Relaxed surfaces of HgTe4 (P3121)

Miller indices refer to the conventional cell with roughly a = 4.5 Å, c = 28.1 Å. A slab's termination, or an adsorbate's site, needn't be the most stable one. Unless it was free, the lattice is the bulk crystal's, which may come from another functional.

A (10-10) slab (9 Hg and 36 Te atoms), relaxed in r2SCAN+rVV10:
45
Lattice="4.5113 0 0 0 27.7982 0 0 0 26.5213" pbc="T T F"
Te 0.998 16.896 7.13
Te 0.985 11.047 7.152
Te 2.743 14.913 8.027
Hg 2.93 9.522 8.283
Te 3.189 3.795 8.383
Te 0.904 13.03 9.111
Te 0.213 1.719 9.282
Te 0.16 7.66 9.258
Hg 0.959 18.377 9.359
Te 1.033 24.164 9.554
Hg 2.905 0.12 10.502
Te 3.093 5.653 10.463
Te 2.844 22.191 10.473
Te 3.24 16.823 11.146
Te 3.203 10.975 11.15
Te 0.993 20.214 11.362
Te 1.055 26.15 11.469
Hg 0.611 9.224 12.006
Te 0.542 14.826 12.04
Te 0.81 3.705 12.182
Te 3.163 12.974 13.103
Te 2.426 1.661 13.269
Te 2.426 7.605 13.252
Hg 3.203 18.532 13.261
Te 3.163 24.09 13.418
Te 0.81 5.561 14.339
Hg 0.611 0.042 14.515
Te 0.542 22.239 14.481
Te 1.055 10.915 15.052
Te 0.993 16.851 15.159
Te 3.24 20.241 15.376
Te 3.203 26.089 15.371
Hg 2.905 9.146 16.02
Te 2.844 14.873 16.048
Te 3.093 3.613 16.059
Te 1.033 12.9 16.967
Te 0.213 7.547 17.239
Hg 0.959 18.688 17.162
Te 0.16 1.606 17.264
Te 0.904 24.035 17.41
Te 3.189 5.471 18.138
Hg 2.93 27.542 18.238
Te 2.743 22.151 18.495
Te 0.998 20.168 19.391
Te 0.985 26.018 19.37

A (0001) slab (6 Hg and 24 Te atoms), relaxed in r2SCAN+rVV10:
30
Lattice="4.5113 0 0 0 7.8138 0 0 0 42.0582" pbc="T T F"
Hg 3.262 0.612 8.31
Te 1.068 2.398 8.446
Te 3.319 5.753 8.736
Te 2.637 2.716 10.841
Te 0.603 6.469 10.774
Te 0.786 3.714 12.738
Te 3.217 7.541 12.681
Te 1 1.679 14.727
Te 3.311 5.595 14.702
Hg 2.944 2.666 16.382
Hg 0.718 6.581 16.403
Te 0.251 3.85 18.06
Te 2.541 7.753 18.079
Te 0.901 1.073 20.084
Te 3.14 4.98 20.071
Te 3.157 2.834 21.974
Te 0.884 6.741 21.987
Te 2.506 0.057 23.998
Te 0.285 3.968 23.979
Hg 0.689 1.241 25.677
Hg 2.973 5.14 25.655
Te 3.256 2.227 27.331
Te 1.055 6.126 27.356
Te 3.042 0.193 29.32
Te 0.961 4.18 29.377
Te 0.382 1.191 31.217
Te 2.858 5.252 31.284
Te 1.063 5.968 33.322
Te 3.324 1.509 33.612
Hg 1.006 3.295 33.749

A (10-15) slab (24 Hg and 96 Te atoms), relaxed in r2SCAN+rVV10 with the first 32 atoms held:
120
Lattice="9.0225 0 0 2.2556 33.9755 0 0 0 27.0462" pbc="T T F"
Te 0.939 8.299 11.248
Te 5.45 8.299 11.248
Te 3.194 10.795 13.523
Te 7.706 10.795 13.523
Te 3.13 1.749 13.771
Te 7.642 1.749 13.771
Te 5.549 17.848 13.774
Te 10.061 17.848 13.774
Te 5.413 26.695 13.811
Te 9.924 26.695 13.811
Hg 2.968 19.788 13.928
Hg 7.479 19.788 13.928
Te 4.79 21.836 13.929
Te 9.302 21.836 13.929
Te 0.479 3.922 13.985
Te 4.991 3.922 13.985
Hg 0.831 8.424 13.984
Hg 5.342 8.424 13.984
Te 4.991 12.925 13.983
Te 9.502 12.925 13.983
Te 2.535 28.988 14.039
Te 7.046 28.988 14.039
Hg 5.224 31.035 14.04
Hg 9.735 31.035 14.04
Te 3.13 15.099 14.197
Te 7.642 15.099 14.197
Te 3.157 24.128 14.157
Te 7.668 24.128 14.157
Te 3.294 32.975 14.193
Te 7.805 32.975 14.193
Te 3.194 6.052 14.445
Te 7.706 6.052 14.445
Te 7.733 15.31 6.606
Te 5.726 22.075 7.135
Te 10.25 22.099 7.14
Hg 7.723 23.863 7.459
Hg 3.149 23.951 7.471
Te 4.943 25.981 7.524
Te 9.423 25.979 7.514
Te 2.326 33.275 7.499
Te 9.579 17.238 7.642
Te 6.843 33.301 7.602
Te 4.642 8.369 7.696
Hg 7.358 1.397 7.832
Te 0.935 3.331 7.846
Te 5.454 3.337 7.845
Te 9.327 8.444 7.806
Hg 2.83 1.402 7.863
Hg 5.368 13.325 7.91
Te 4.865 16.899 7.867
Te 7.81 19.444 7.86
Te 3.327 28.198 7.917
Te 7.821 28.203 7.911
Te 2.996 10.565 8.011
Te 7.526 10.639 7.984
Hg 8.959 13.39 8.042
Te 3.222 19.141 7.988
Te 5.317 30.986 8
Te 9.828 30.994 7.982
Te 2.887 6.241 8.055
Te 7.522 6.313 8.065
Hg 5.395 21.906 9.934
Hg 9.968 21.912 9.96
Te 0.926 12.925 10.529
Te 7.96 20.073 10.544
Te 3.457 20.035 10.626
Hg 3.045 33.203 10.643
Te 0.714 3.705 10.714
Te 5.254 3.739 10.67
Hg 3.087 10.576 10.749
Te 2.997 28.451 10.704
Te 7.518 28.454 10.702
Hg 7.579 33.228 10.687
Hg 7.526 10.714 10.755
Te 2.696 15.11 10.842
Te 5.384 17.27 10.816
Te 4.794 31.079 10.753
Te 9.31 31.078 10.755
Te 7.917 1.171 10.874
Te 2.663 6.055 10.92
Te 7.209 6.073 10.877
Te 5.285 13.002 10.92
Te 7.204 15.097 10.907
Te 9.857 17.253 10.929
Te 7.259 23.834 10.915
Te 2.766 23.859 10.923
Te 5.609 26.135 10.95
Te 10.105 26.137 10.947
Te 3.392 1.182 10.959
Te 0.876 8.649 16.717
Te 5.521 8.584 16.734
Te 9.844 21.872 16.749
Te 7.322 1.81 16.827
Te 5.319 21.86 16.758
Hg 5.18 17.425 16.858
Hg 9.585 17.515 16.902
Te 7.811 24.627 16.94
Te 3.317 24.67 16.936
Te 7.469 33.165 16.914
Te 3.134 33.405 16.882
Te 2.697 1.717 17.019
Hg 6.415 5.914 16.973
Te 3.167 15.578 16.983
Te 7.693 15.572 17.05
Te 2.343 19.593 17.095
Te 6.843 19.601 17.14
Te 4.922 26.942 17.144
Hg 3.152 6.887 17.234
Te 2.601 10.806 17.204
Te 5.377 12.887 17.18
Te 9.381 26.923 17.159
Hg 3.043 28.913 17.224
Hg 7.758 29.129 17.231
Te 7.517 11.129 17.302
Te 10.245 30.863 17.475
Te 5.751 30.951 17.452
Te 9.768 12.882 17.725
Te 0.879 3.702 17.894
Te 5.509 3.601 17.976
Te 2.684 5.229 19.326

A (10-15) slab (12 Hg and 48 Te atoms), relaxed in r2SCAN+rVV10 with the first 15 atoms held:
60
Lattice="4.5113 0 0 2.2556 33.9755 0 0 0 26.7987" pbc="T T F"
Te 0.939 8.549 13.276
Te 3.294 15.602 13.527
Te 3.13 33.478 13.523
Te 3.157 24.449 13.563
Te 2.735 1.676 13.738
Hg 3.087 6.178 13.736
Te 2.735 10.679 13.735
Hg 5.224 17.542 13.68
Te 2.535 19.589 13.681
Te 4.79 26.741 13.792
Hg 2.968 28.788 13.792
Te 0.875 12.852 13.95
Te 5.413 21.882 13.909
Te 5.549 30.729 13.946
Te 0.939 3.806 14.197
Te 3.416 19.79 6.946
Te 4.555 31.018 7.206
Hg 5.401 21.59 7.264
Te 2.654 23.665 7.314
Te 3.184 1.096 7.547
Hg 3.964 11.663 7.526
Te 2.482 6.281 7.559
Hg 2.801 33.097 7.552
Te 2.326 14.516 7.719
Te 5.467 16.963 7.684
Te 5.569 25.912 7.663
Te 3.045 28.729 7.711
Te 0.712 4.117 7.787
Te 0.788 8.473 7.782
Hg 3.139 19.614 9.774
Te 5.638 17.742 10.314
Hg 5.296 30.965 10.329
Te 2.915 1.443 10.35
Te 5.228 26.171 10.428
Hg 0.651 8.47 10.506
Te 3.014 14.989 10.525
Te 2.538 28.858 10.471
Te 0.331 3.873 10.555
Te 3.414 32.919 10.597
Te 3.03 10.759 10.677
Te 4.93 12.861 10.732
Te 5.025 21.582 10.692
Te 3.326 23.864 10.7
Te 3.13 6.129 10.993
Te 3.132 6.293 16.483
Te 3.095 19.622 16.525
Hg 2.912 15.268 16.59
Te 2.74 33.458 16.557
Te 5.547 22.377 16.703
Te 5.28 30.876 16.666
Te 2.938 10.541 16.816
Te 0.98 13.375 16.796
Hg 0.75 4.233 16.927
Te 4.882 8.529 16.921
Te 4.627 17.378 16.916
Te 2.649 24.641 16.945
Hg 5.366 26.685 16.976
Te 3.541 28.664 17.252
Te 3.126 1.241 17.747
Te 0.411 2.836 19.187

A (13-43) slab (30 Hg and 120 Te atoms), relaxed in r2SCAN+rVV10 with the first 70 atoms held:
150
Lattice="16.2656 0 0 3.128 27.9876 0 0 0 27.7344" pbc="T T F"
Te 16.344 17.416 11.435
Te 13.082 8.091 11.473
Te 9.236 13.501 11.605
Te 11.417 22.829 11.591
Hg 6.651 9.8 11.656
Hg 4.116 0.497 11.882
Te 4.974 24.774 11.855
Te 16.426 11.532 12.043
Te 14.256 20.855 11.995
Te 16.148 6.145 12.111
Te 2.026 15.468 12.058
Te 13.109 2.229 12.271
Hg 4.873 19.202 12.278
Te 6.873 4.266 12.413
Te 9.987 26.86 12.415
Te 8.703 8.217 12.549
Te 11.964 17.542 12.511
Hg 2.272 9.925 12.732
Te 4.857 13.627 12.682
Te 7.038 22.954 12.667
Te 16.86 24.9 12.931
Hg 16.002 0.623 12.958
Te 12.047 11.658 13.119
Te 13.912 15.594 13.134
Te 9.877 20.981 13.071
Te 11.768 6.271 13.187
Te 8.73 2.355 13.347
Hg 16.76 19.327 13.355
Te 2.494 4.392 13.489
Te 5.608 26.986 13.492
Te 4.323 8.343 13.626
Te 7.585 17.668 13.587
Te 2.659 23.08 13.743
Hg 14.158 10.051 13.808
Te 16.743 13.753 13.758
Hg 11.623 0.749 14.034
Te 12.481 25.025 14.007
Te 5.498 21.107 14.147
Te 7.668 11.783 14.195
Te 9.533 15.72 14.21
Te 7.389 6.397 14.263
Te 4.351 2.481 14.423
Hg 12.38 19.453 14.431
Te 14.38 4.518 14.565
Te 17.495 27.112 14.568
Te 16.21 8.469 14.702
Te 3.206 17.794 14.664
Te 12.364 13.879 14.834
Te 14.545 23.206 14.82
Hg 9.779 10.177 14.884
Hg 7.244 0.874 15.111
Te 8.102 25.151 15.083
Te 17.384 21.233 15.223
Te 3.01 6.523 15.339
Te 3.289 11.909 15.272
Te 5.154 15.846 15.286
Te 16.237 2.607 15.5
Hg 8.001 19.579 15.507
Te 10.001 4.644 15.642
Te 13.115 27.238 15.644
Te 15.092 17.92 15.74
Te 11.831 8.595 15.778
Te 7.985 14.005 15.91
Te 10.166 23.332 15.896
Hg 5.4 10.303 15.96
Hg 2.865 1 16.187
Te 3.723 25.277 16.159
Te 15.175 12.035 16.348
Te 13.005 21.359 16.299
Te 17.04 15.972 16.363
Te 17.644 16.97 7.081
Te 1.432 11.091 7.748
Te 3.107 15.007 7.795
Te 13.21 17.16 8.171
Te 8.24 3.735 8.323
Te 18.248 24.531 8.562
Hg 3.369 9.503 8.764
Te 13.245 11.249 8.781
Te 15.056 15.192 8.793
Te 9.962 1.726 9.012
Hg 18.107 18.649 9.148
Te 3.85 3.937 9.256
Te 5.471 7.878 9.288
Te 8.821 17.234 9.288
Te 3.717 22.58 9.426
Te 1.678 13.298 9.488
Hg 15.387 9.781 9.561
Te 13.78 24.574 9.74
Te 19.154 26.94 9.668
Te 8.918 11.282 9.922
Te 10.698 15.282 9.901
Te 5.53 1.92 10.034
Hg 13.73 18.852 10.2
Te 15.735 4.037 10.306
Te 1.039 7.982 10.295
Te 4.579 17.393 10.294
Te 8.426 5.561 10.354
Te 15.743 22.693 10.439
Te 13.602 13.446 10.488
Hg 16.744 27.723 10.587
Hg 11.129 9.853 10.681
Hg 8.399 0.419 10.783
Te 9.452 24.682 10.811
Te 18.501 20.734 10.891
Te 4.211 6.063 11.049
Te 4.575 11.44 10.972
Te 6.388 15.351 10.986
Te 1.167 2.038 11.102
Hg 9.362 18.982 11.268
Te 14.291 26.773 11.335
Te 11.254 4.126 11.371
Te 14.921 6.748 16.47
Hg 3.706 19.799 16.461
Te 11.873 2.748 16.612
Te 5.686 4.807 16.603
Te 8.732 27.338 16.691
Te 7.481 8.735 16.773
Te 3.674 14.078 16.889
Te 10.719 18.025 16.939
Te 5.734 23.419 16.995
Hg 14.818 0.942 17.164
Te 15.724 25.363 17.29
Te 10.612 6.732 17.376
Te 8.626 21.483 17.375
Hg 16.81 10.072 17.527
Te 10.882 12.044 17.545
Te 12.726 16.083 17.465
Hg 15.597 19.92 17.542
Te 7.387 2.777 17.736
Te 4.393 27.452 17.781
Te 1.22 4.839 17.864
Te 2.991 8.897 17.905
Te 15.547 14.216 17.96
Te 17.698 23.474 18.095
Hg 10.474 1.049 18.233
Hg 12.968 10.435 18.205
Te 6.259 6.872 18.364
Te 4.334 21.522 18.438
Te 11.347 25.52 18.416
Hg 4.87 2.388 18.601
Hg 11.31 20.031 18.675
Te 16.326 27.567 18.886
Te 14.81 8.705 19.084
Te 11.324 14.283 19.061
Te 13.316 23.643 19.194
Te 2.322 2.684 19.315
Te 2.064 6.913 19.546
Te 16.252 21.604 19.533
Te 11.821 27.82 19.86
Te 11.914 21.753 20.629

A (11-23) slab (15 Hg and 60 Te atoms), relaxed in r2SCAN+rVV10 with the first 32 atoms held:
75
Lattice="7.8138 0 0 3.9069 28.61 0 0 0 26.769" pbc="T T F"
Te 3.663 14.222 10.977
Te 10.647 23.752 11.003
Te 2.166 6.62 11.513
Te 9.497 16.133 11.61
Hg 6.58 17.838 11.69
Te 3.849 19.568 11.665
Hg 5.141 27.374 11.69
Hg 7.814 8.273 11.805
Te 5.647 9.876 12.306
Te 2.589 11.934 12.334
Te 6.131 0.315 12.402
Te 4.151 2.304 12.718
Te 8.888 21.371 12.744
Te 1.318 4.245 12.784
Te 3.964 25.316 13.064
Te 7.57 13.688 13.168
Te 6.74 23.218 13.194
Te 6.073 6.086 13.705
Te 5.59 15.599 13.802
Hg 2.673 17.304 13.881
Te 7.756 19.035 13.857
Hg 9.047 26.841 13.881
Hg 3.907 7.74 13.997
Te 1.74 9.342 14.497
Te 6.496 11.401 14.526
Te 6.131 28.392 14.594
Te 0.244 1.77 14.91
Te 4.981 20.837 14.936
Te 5.225 3.711 14.976
Te 7.871 24.782 15.256
Te 3.663 13.155 15.36
Te 10.647 22.685 15.386
Te 2.163 7.58 7.103
Hg 7.905 9.176 7.803
Te 5.786 10.867 7.913
Te 6.316 1.418 8.111
Te 1.362 5.106 8.247
Te 3.82 3.671 8.321
Te 8.784 22.338 8.336
Te 7.398 14.738 8.824
Te 7.437 19.898 8.77
Te 6.944 24.328 8.806
Te 6.095 7.077 9.344
Te 5.615 16.734 9.381
Hg 3.883 8.692 9.485
Hg 9.052 28.11 9.515
Te 1.839 10.413 10.112
Te 6.464 12.43 10.15
Te 2.167 0.853 10.235
Hg 9.507 18.906 10.167
Te 7.866 2.741 10.381
Te 4.898 21.889 10.51
Te 5.13 4.749 10.554
Te 7.976 25.941 10.817
Hg 5.119 26.126 15.926
Hg 6.587 16.893 16.005
Te 3.841 18.542 16.038
Te 2.155 5.637 16.222
Hg 7.757 7.204 16.183
Te 9.628 15.197 16.216
Te 2.476 10.934 16.63
Te 5.632 8.791 16.744
Te 3.74 0.835 16.787
Te 9.838 27.775 16.915
Te 1.152 3.266 17.12
Te 8.81 20.271 17.189
Te 3.911 24.237 17.461
Te 6.733 22.12 17.634
Te 7.612 12.724 17.686
Hg 4.009 15.236 17.781
Te 7.819 17.897 18.191
Hg 8.848 25.581 18.194
Te 6.63 10.344 18.773
Te 6.197 14.648 19.156
Te 7.662 23.725 19.685

A (12-33) slab (24 Hg and 96 Te atoms), relaxed in r2SCAN+rVV10 with the first 61 atoms held:
120
Lattice="11.9357 0 0 -0.8526 28.149 0 0 0 28.5966" pbc="T T F"
Te 9.197 8.287 11.382
Hg 4.487 0.612 11.454
Te 0.679 11.699 11.505
Te 7.321 4.36 11.577
Te 5.436 13.752 11.631
Te 0.351 6.325 11.824
Te 1.333 25.085 11.787
Te 6.398 27.12 11.808
Hg 2.827 10.092 12.069
Te 8.277 17.787 12.118
Te 9.234 2.462 12.421
Hg 1.212 19.537 12.452
Te 3.442 23.271 12.487
Te 10.252 15.838 12.645
Te 6.285 21.275 12.717
Te 4.934 8.519 12.841
Hg 0.224 0.844 12.913
Te 3.058 4.592 13.035
Te 8.352 11.932 12.963
Te 1.173 13.984 13.089
Te 9.006 25.317 13.245
Te 8.024 6.557 13.282
Te 2.135 27.353 13.266
Hg 10.5 10.325 13.527
Te 4.014 18.019 13.576
Te 4.971 2.694 13.879
Hg 8.885 19.769 13.91
Te 11.115 23.503 13.945
Te 5.989 16.071 14.103
Te 2.022 21.508 14.175
Te 0.671 8.751 14.299
Hg 7.897 1.076 14.371
Te 4.089 12.164 14.421
Te 10.731 4.825 14.493
Te 8.846 14.216 14.548
Te 3.761 6.789 14.74
Te 4.743 25.549 14.703
Te 9.808 27.585 14.724
Hg 6.237 10.557 14.985
Te -0.249 18.251 15.034
Te 0.709 2.927 15.337
Hg 4.622 20.001 15.369
Te 6.852 23.736 15.403
Te 1.727 16.303 15.561
Te 9.695 21.74 15.634
Hg 3.634 1.309 15.829
Te 8.344 8.984 15.757
Te -0.173 12.396 15.88
Te 6.468 5.057 15.952
Te 4.583 14.449 16.006
Te 11.434 7.022 16.199
Te 0.48 25.782 16.162
Te 5.545 27.817 16.182
Hg 1.974 10.79 16.443
Te 7.424 18.484 16.493
Te 8.382 3.159 16.795
Hg 0.359 20.234 16.827
Te 2.589 23.968 16.862
Te 9.4 16.536 17.02
Te 5.432 21.972 17.092
Te 4.081 9.216 17.216
Te 1.601 11.032 7.216
Te 9.11 17.102 7.708
Hg 3.635 9.442 8.063
Te 10.997 15.135 8.289
Te 5.759 7.809 8.456
Te 9.148 11.268 8.548
Te 4.111 3.895 8.762
Te 10.05 24.738 8.777
Te 1.922 13.201 8.865
Hg 11.312 9.78 9.221
Te 4.846 17.366 9.212
Te 5.85 1.939 9.516
Hg 9.817 18.882 9.588
Te -0.14 22.772 9.568
Te 6.773 15.426 9.722
Te 11.094 27.174 9.702
Te 1.382 8.042 9.836
Te 4.97 11.499 10.046
Te 9.663 13.51 10.143
Te 11.7 4.145 10.178
Te 5.675 24.899 10.337
Te 4.646 6.108 10.412
Hg 7.091 9.849 10.587
Te 0.684 17.627 10.598
Hg 8.768 27.983 10.783
Te 1.521 2.166 10.892
Te 7.648 23.007 10.951
Hg 5.565 19.183 11.083
Te 2.587 15.617 11.179
Te 10.409 21.011 11.224
Hg 11.299 1.429 17.214
Te 2.267 5.293 17.293
Te 7.498 12.537 17.42
Te 0.39 14.628 17.385
Te 7.266 7.222 17.567
Te 1.286 28.02 17.623
Te 8.23 25.968 17.651
Hg 9.672 11.007 17.955
Te 3.24 18.711 18.038
Hg 8.112 20.57 18.143
Te 3.995 3.282 18.421
Te 5.197 16.797 18.359
Te 10.262 24.116 18.365
Te 1.196 22.181 18.553
Hg 7.187 1.523 18.662
Te -0.188 9.469 18.748
Te 8.048 14.844 18.802
Te 9.833 5.426 18.93
Te 2.997 7.415 18.947
Te 9.885 0.065 19.104
Te 4.006 26.245 19.169
Hg 1.543 3.017 19.475
Hg 3.974 20.777 19.661
Te 6.018 24.374 19.85
Te 8.969 22.306 20.008
Te 11.031 3.388 20.442
Te 10.468 7.713 20.42
Te 5.477 0.456 20.463
Te 4.744 22.565 21.495

A (10-15) slab (12 Hg and 48 Te atoms), relaxed in r2SCAN+rVV10 with the first 30 atoms held:
60
Lattice="4.5113 0 0 2.2556 33.9755 0 0 0 24.7711" pbc="T T F"
Te 0.939 13.042 10.327
Te 0.875 3.995 10.574
Te 3.294 20.095 10.578
Te 3.157 28.941 10.614
Hg 5.224 22.035 10.731
Te 2.535 24.082 10.732
Te 2.735 6.169 10.788
Hg 3.087 10.67 10.787
Te 2.735 15.172 10.786
Te 4.79 31.234 10.843
Hg 2.968 33.281 10.843
Te 3.294 1.246 10.997
Te 5.386 17.345 11.001
Te 5.413 26.374 10.96
Te 0.939 8.299 11.248
Te 3.194 10.795 13.523
Te 3.13 1.749 13.771
Te 5.549 17.848 13.774
Te 5.413 26.695 13.811
Hg 2.968 19.788 13.928
Te 4.79 21.836 13.929
Te 0.479 3.922 13.985
Hg 0.831 8.424 13.984
Te 4.991 12.925 13.983
Te 2.535 28.988 14.039
Hg 5.224 31.035 14.04
Te 3.13 15.099 14.197
Te 3.157 24.128 14.157
Te 3.294 32.975 14.193
Te 3.194 6.052 14.445
Te 3.249 15.4 6.56
Te 3.159 6.433 6.933
Te 5.624 22.189 7.43
Te 0.749 8.236 7.457
Te 4.955 17.338 7.625
Hg 3.117 23.992 7.577
Te 4.846 26.12 7.565
Te 2.308 33.55 7.706
Hg 2.856 1.736 7.836
Te 0.876 3.613 7.757
Te 3.302 28.416 7.843
Hg 3.986 13.184 7.869
Te 3.056 19.597 7.887
Te 5.311 31.252 7.997
Te 3.232 10.487 8.066
Te 0.841 8.38 16.732
Te 5.284 21.883 16.821
Hg 2.45 5.185 16.877
Te 5.313 12.653 16.9
Hg 5.108 17.53 16.912
Te 3.271 24.626 16.947
Te 2.9 33.313 16.915
Te 3.228 15.58 16.991
Te 2.576 10.534 17.068
Te 2.341 19.613 17.108
Te 4.812 26.916 17.24
Hg 3.043 29.009 17.209
Te 2.547 1.568 17.274
Te 5.553 30.818 17.384
Te 0.854 3.594 18.309

A (10-15) slab (12 Hg and 48 Te atoms), relaxed in r2SCAN+rVV10 with the first 30 atoms held:
60
Lattice="4.5113 0 0 2.2556 33.9755 0 0 0 24.7711" pbc="T T F"
Te 0.939 13.042 10.327
Te 0.875 3.995 10.574
Te 3.294 20.095 10.578
Te 3.157 28.941 10.614
Hg 5.224 22.035 10.731
Te 2.535 24.082 10.732
Te 2.735 6.169 10.788
Hg 3.087 10.67 10.787
Te 2.735 15.172 10.786
Te 4.79 31.234 10.843
Hg 2.968 33.281 10.843
Te 3.294 1.246 10.997
Te 5.386 17.345 11.001
Te 5.413 26.374 10.96
Te 0.939 8.299 11.248
Te 3.194 10.795 13.523
Te 3.13 1.749 13.771
Te 5.549 17.848 13.774
Te 5.413 26.695 13.811
Hg 2.968 19.788 13.928
Te 4.79 21.836 13.929
Te 0.479 3.922 13.985
Hg 0.831 8.424 13.984
Te 4.991 12.925 13.983
Te 2.535 28.988 14.039
Hg 5.224 31.035 14.04
Te 3.13 15.099 14.197
Te 3.157 24.128 14.157
Te 3.294 32.975 14.193
Te 3.194 6.052 14.445
Te 3.237 15.411 6.556
Te 3.131 6.473 6.919
Te 0.715 8.269 7.44
Te 5.612 22.195 7.43
Te 4.966 17.344 7.606
Hg 3.113 23.99 7.585
Te 4.846 26.121 7.575
Te 0.929 3.605 7.745
Te 2.332 33.538 7.677
Hg 2.903 1.729 7.833
Te 3.308 28.419 7.849
Hg 3.989 13.211 7.879
Te 3.055 19.588 7.885
Te 5.327 31.253 7.988
Te 3.204 10.508 8.062
Te 0.867 8.371 16.717
Te 5.327 12.658 16.837
Hg 5.123 17.574 16.907
Te 5.308 21.918 16.936
Te 2.841 33.296 16.908
Hg 3.613 5.042 16.985
Te 2.595 10.523 17.033
Te 3.249 15.608 16.975
Te 3.234 24.618 16.955
Te 2.621 1.679 17.1
Te 2.368 19.648 17.117
Hg 3.012 28.984 17.21
Te 4.79 26.912 17.279
Te 5.623 30.907 17.422
Te 1.329 3.91 18.298

A (12-31) slab (21 Hg and 84 Te atoms), relaxed in r2SCAN+rVV10 with the first 46 atoms held:
105
Lattice="11.9357 0 0 -4.2628 27.8374 0 0 0 27.0181" pbc="T T F"
Te 9.197 7.846 11.302
Te 0.351 5.849 11.535
Te 0.604 17.139 11.554
Te 9.234 1.945 11.724
Te 0.679 11.227 11.781
Te 2.579 15.146 11.874
Hg 0.224 0.284 12.044
Te 5.595 24.431 11.989
Te 5.436 13.255 12.122
Hg 5.474 18.844 12.07
Hg 2.827 9.57 12.173
Te -1.275 26.454 12.223
Te -1.388 20.546 12.515
Te 7.705 22.554 12.495
Te 3.058 3.999 12.558
Te 4.934 7.925 12.776
Te 8.024 5.927 13.01
Te 8.277 17.217 13.028
Te 4.971 2.024 13.198
Te 8.352 11.306 13.255
Te -1.683 15.224 13.348
Hg 7.897 0.363 13.518
Hg 1.212 18.922 13.544
Te 1.333 24.51 13.464
Hg -1.436 9.649 13.648
Te 1.173 13.334 13.596
Te 6.398 26.532 13.698
Te 10.731 4.078 14.033
Te 6.285 20.624 13.99
Te 3.442 22.633 13.97
Te 0.671 8.003 14.251
Te 3.761 6.006 14.484
Te 4.014 17.296 14.503
Te 0.709 2.102 14.673
Te 4.089 11.384 14.73
Te 5.989 15.303 14.823
Te -2.93 24.588 14.938
Hg 3.634 0.441 14.993
Hg 8.885 19.001 15.019
Hg 6.237 9.727 15.122
Te 8.846 13.412 15.071
Te 2.135 26.61 15.172
Te -0.821 22.711 15.445
Te 6.468 4.156 15.507
Te 2.022 20.702 15.464
Te 8.344 8.081 15.725
Te 1.465 16.954 7.089
Te 1.568 11.022 7.376
Te 3.241 14.945 7.506
Hg 3.591 9.376 8.096
Te 4.086 3.724 8.245
Te 5.712 7.721 8.347
Te 9.119 17.097 8.594
Te 5.875 1.733 8.791
Te 9.154 11.119 8.785
Te -0.942 15.08 8.893
Te 1.969 13.126 9.209
Hg 2.155 18.509 9.188
Te 2.207 24.409 9.227
Hg -0.584 9.606 9.301
Te 4.097 22.402 9.556
Te -0.198 3.816 9.704
Te 1.388 7.77 9.761
Te 4.947 17.148 10.031
Te 4.606 5.78 10.064
Te 1.577 1.803 10.233
Te 4.984 11.173 10.322
Te 6.81 15.075 10.4
Te -1.97 24.389 10.544
Te 9.667 13.204 10.57
Te 3.214 26.567 10.604
Hg 4.665 0.159 10.661
Hg 7.112 9.486 10.67
Hg -2.087 18.677 10.654
Te 2.77 20.455 11.025
Te 0.078 22.501 10.969
Te 7.366 3.924 11.102
Te -0.516 6.107 15.87
Te -0.268 17.309 16.059
Hg 11.216 0.423 16.313
Te 8.296 2.152 16.349
Te -0.184 11.398 16.295
Te 1.773 15.369 16.307
Hg 4.685 19.183 16.368
Te 4.793 24.576 16.4
Te 4.663 13.45 16.45
Hg 1.97 9.815 16.639
Te -2.137 26.697 16.657
Te 6.862 22.701 16.941
Te 2 4.3 16.986
Te -2.236 20.746 16.967
Te 7.246 6.15 17.304
Te 4.029 8.213 17.301
Te 4.186 2.587 17.489
Hg 7.212 0.147 17.905
Te 0.478 13.505 17.917
Hg 0.548 19.139 17.871
Te 0.519 24.399 17.854
Te 5.654 26.657 18.116
Te 5.553 20.73 18.401
Te 2.642 22.618 18.405
Hg 3.834 0.289 18.843
Te 2.662 6.343 18.761
Te 1.511 26.386 19.694
Te 1.437 20.642 19.893
